Relaxed point defects in Sr2Mg16Ga (R3m)

Each is one defect in a periodic cell, named by the atoms that it adds and removes. Nearby atoms may have rearranged, and its site needn't be the most stable one. Unless it was free, the lattice is the bulk crystal's, which may come from another functional.

One interstitial H atom (GaHMg16Sr2), relaxed in r2SCAN with the lattice free:
20
Lattice="-0.0247 6.0474 10.1848 -5.226 -3.0079 10.1882 -0.0429 0.0191 15.2659" pbc="T T T"
Sr -0.05 -0.028 0.104
Mg -2.717 -1.515 7.645
Mg -0.022 3.049 7.639
Mg -3.137 -0.016 10.199
Mg -1.582 2.636 10.166
Mg -2.583 1.5 12.74
H -0.671 5.034 12.746
Mg -2.644 -1.499 12.917
Mg -0.057 3.122 12.887
Sr -0.059 6.017 15.143
Mg -3.732 0.331 15.268
Mg -2.213 3.008 15.306
Mg -2.625 -1.468 17.636
Mg -0.069 3.072 17.619
Mg -2.723 1.578 18.005
Mg -0.068 6.027 19.062
Mg -3.727 -0.299 20.369
Mg -1.628 3.351 20.363
Ga -0.111 5.979 21.922
Mg -2.599 1.502 22.71
